Relaxed structures: Pbca ZnSb(100) on P-4m2 AlGaAs2(001) [zincblende (100)]

1 cell of ZnSb(100) on 4 of AlGaAs2(001), with [010] along [010]; the film is strained by +3.9% and −1.3% in the plane and −0.7% along its normal. The learned potential PET-MAD placed the film on the substrate, for up to three pairs of terminations. DFT then relaxed up to 6 Å on each side of the interface, with the rest of the substrate held and the rest of the film rigid, and the same atoms of each slab alone.

The interface (16 Al, 32 As, 16 Ga, 32 Sb and 32 Zn atoms), relaxed in r2SCAN+rVV10:
128
Lattice="0 7.9918 0 -7.9918 0 0 0 0 60.48" pbc="T T F"
Ga 0 0 7.351
As -3.996 1.713 7.403
As -0.003 2.283 7.4
Ga -3.996 3.996 7.351
As 0 5.709 7.403
As -3.999 6.279 7.4
Al -5.995 1.995 8.895
Al -1.999 1.995 8.897
Al -5.995 5.99 8.897
Al -1.999 5.991 8.895
As -5.988 3.992 10.332
As -2.003 3.994 10.333
As -5.999 7.989 10.333
As -1.992 7.988 10.332
Ga -3.996 0 11.746
Ga 0 0 11.746
Ga -3.996 3.996 11.746
Ga 0 3.996 11.746
As -3.996 1.998 13.167
As 0 1.998 13.167
As -3.996 5.994 13.167
As 0 5.994 13.167
Al -5.994 1.998 14.582
Al -1.998 1.998 14.582
Al -5.994 5.994 14.582
Al -1.998 5.994 14.582
As -5.994 0 15.997
As -1.998 0 15.997
As -5.994 3.996 15.997
As -1.998 3.996 15.997
Ga -3.996 0 17.418
Ga 0 0 17.418
Ga -3.996 3.996 17.418
Ga 0 3.996 17.418
As -3.996 1.998 18.839
As 0 1.998 18.839
As -3.996 5.994 18.839
As 0 5.994 18.839
Al -5.994 1.998 20.253
Al -1.998 1.998 20.253
Al -5.994 5.994 20.253
Al -1.998 5.994 20.253
As -5.994 0 21.669
As -1.998 0 21.669
As -5.994 3.996 21.669
As -1.998 3.996 21.669
Ga -7.98 3.989 23.1
Ga -3.999 4.007 23.062
Ga -7.985 7.986 23.117
Ga -3.99 7.963 23.075
As -3.992 1.998 24.423
As -7.954 2.006 24.545
As -3.953 5.97 24.507
As -7.932 5.968 24.558
Al -5.898 1.955 25.921
Al -2.042 2.02 25.855
Al -1.964 6.007 25.949
Al -5.903 5.996 25.983
As -1.999 0.073 27.255
As -5.902 0.008 27.394
As -5.864 3.928 27.372
As -1.872 3.958 27.37
Zn -7.988 7.707 28.525
Ga -3.896 7.637 28.711
Ga -7.829 3.469 28.804
Sb -3.823 3.975 29.211
Sb -0.412 5.742 30.197
Zn -7.617 1.923 30.677
Zn -2.2 7.655 30.683
Zn -4.33 6.262 30.765
Sb -2.483 2.187 31.314
Sb -6.613 7.445 31.504
Sb -6.473 3.373 32.656
Sb -2.647 6.062 32.854
Zn -4.436 1.842 33.302
Zn -0.509 7.621 33.518
Zn -2.437 3.563 33.841
Zn -6.445 5.863 33.805
Sb -0.268 2.137 34.449
Sb -4.379 7.441 34.569
Sb -4.313 3.394 35.822
Sb -0.316 6.064 35.822
Zn -6.419 1.864 36.468
Zn -2.422 7.593 36.469
Zn -0.435 3.596 36.912
Zn -4.43 5.861 36.913
Sb -2.54 2.067 37.56
Sb -6.535 7.389 37.561
Sb -6.537 3.394 38.896
Sb -2.54 6.064 38.898
Zn -4.431 1.865 39.544
Zn -0.434 7.593 39.544
Zn -2.424 3.596 39.988
Zn -6.419 5.862 39.989
Sb -0.318 2.068 40.634
Sb -4.313 7.39 40.636
Sb -4.313 3.394 41.972
Sb -0.316 6.064 41.972
Zn -6.419 1.864 42.617
Zn -2.422 7.593 42.619
Zn -0.435 3.596 43.062
Zn -4.43 5.861 43.063
Sb -2.54 2.067 43.71
Sb -6.535 7.389 43.711
Sb -6.537 3.394 45.046
Sb -2.54 6.064 45.047
Zn -4.431 1.865 45.694
Zn -0.434 7.593 45.694
Zn -2.424 3.596 46.138
Zn -6.419 5.862 46.138
Sb -0.318 2.068 46.784
Sb -4.313 7.39 46.786
Sb -4.313 3.394 48.122
Sb -0.316 6.064 48.122
Zn -6.4 1.869 48.784
Zn -2.402 7.588 48.79
Zn -0.408 3.595 49.183
Zn -4.407 5.866 49.186
Sb -2.586 2.057 49.882
Sb -6.588 7.404 49.886
Sb -6.568 3.284 51.298
Sb -2.579 6.179 51.305
Zn -0.624 0.024 51.587
Zn -4.619 1.44 51.571
Zn -1.78 3.717 51.876
Zn -5.779 5.743 51.874
Sb -0.303 2.065 53.213
Sb -4.318 7.397 53.209

The strained slab of Pbca ZnSb(100) alone (32 Sb and 32 Zn atoms), relaxed in r2SCAN+rVV10:
64
Lattice="0 7.9918 0 -7.9918 0 0 0 0 38.4" pbc="T T F"
Sb -4.074 3.317 7.292
Sb -0.079 6.025 7.292
Zn -5.559 1.695 8.643
Zn -1.566 7.644 8.644
Zn -0.335 3.985 8.941
Zn -4.329 5.356 8.942
Sb -2.303 2.129 9.188
Sb -6.297 7.21 9.187
Sb -6.321 3.348 10.662
Sb -2.323 5.99 10.664
Zn -4.109 1.818 11.282
Zn -0.11 7.519 11.282
Zn -2.114 3.511 11.714
Zn -6.109 5.824 11.714
Sb -0.044 1.986 12.409
Sb -4.041 7.351 12.409
Sb -4.027 3.334 13.701
Sb -0.03 6.004 13.701
Zn -6.133 1.804 14.346
Zn -2.136 7.533 14.347
Zn -0.148 3.536 14.791
Zn -4.143 5.801 14.791
Sb -2.254 2.007 15.439
Sb -6.249 7.329 15.439
Sb -6.251 3.334 16.775
Sb -2.254 6.004 16.776
Zn -4.145 1.805 17.423
Zn -0.148 7.533 17.422
Zn -2.137 3.536 17.867
Zn -6.132 5.802 17.867
Sb -0.032 2.008 18.513
Sb -4.027 7.33 18.515
Sb -4.027 3.334 19.851
Sb -0.03 6.004 19.851
Zn -6.133 1.804 20.496
Zn -2.136 7.533 20.497
Zn -0.148 3.536 20.941
Zn -4.143 5.801 20.941
Sb -2.254 2.007 21.589
Sb -6.249 7.329 21.589
Sb -6.251 3.334 22.925
Sb -2.254 6.004 22.926
Zn -4.145 1.805 23.573
Zn -0.148 7.533 23.572
Zn -2.137 3.536 24.017
Zn -6.132 5.802 24.017
Sb -0.032 2.008 24.663
Sb -4.027 7.33 24.665
Sb -4.027 3.334 26.001
Sb -0.03 6.004 26.001
Zn -6.114 1.809 26.663
Zn -2.116 7.528 26.668
Zn -0.122 3.535 27.062
Zn -4.121 5.806 27.065
Sb -2.3 1.997 27.761
Sb -6.302 7.344 27.765
Sb -6.282 3.224 29.176
Sb -2.293 6.119 29.183
Zn -4.332 1.38 29.45
Zn -0.338 7.956 29.465
Zn -1.494 3.657 29.754
Zn -5.493 5.683 29.753
Sb -0.017 2.005 31.092
Sb -4.032 7.337 31.088
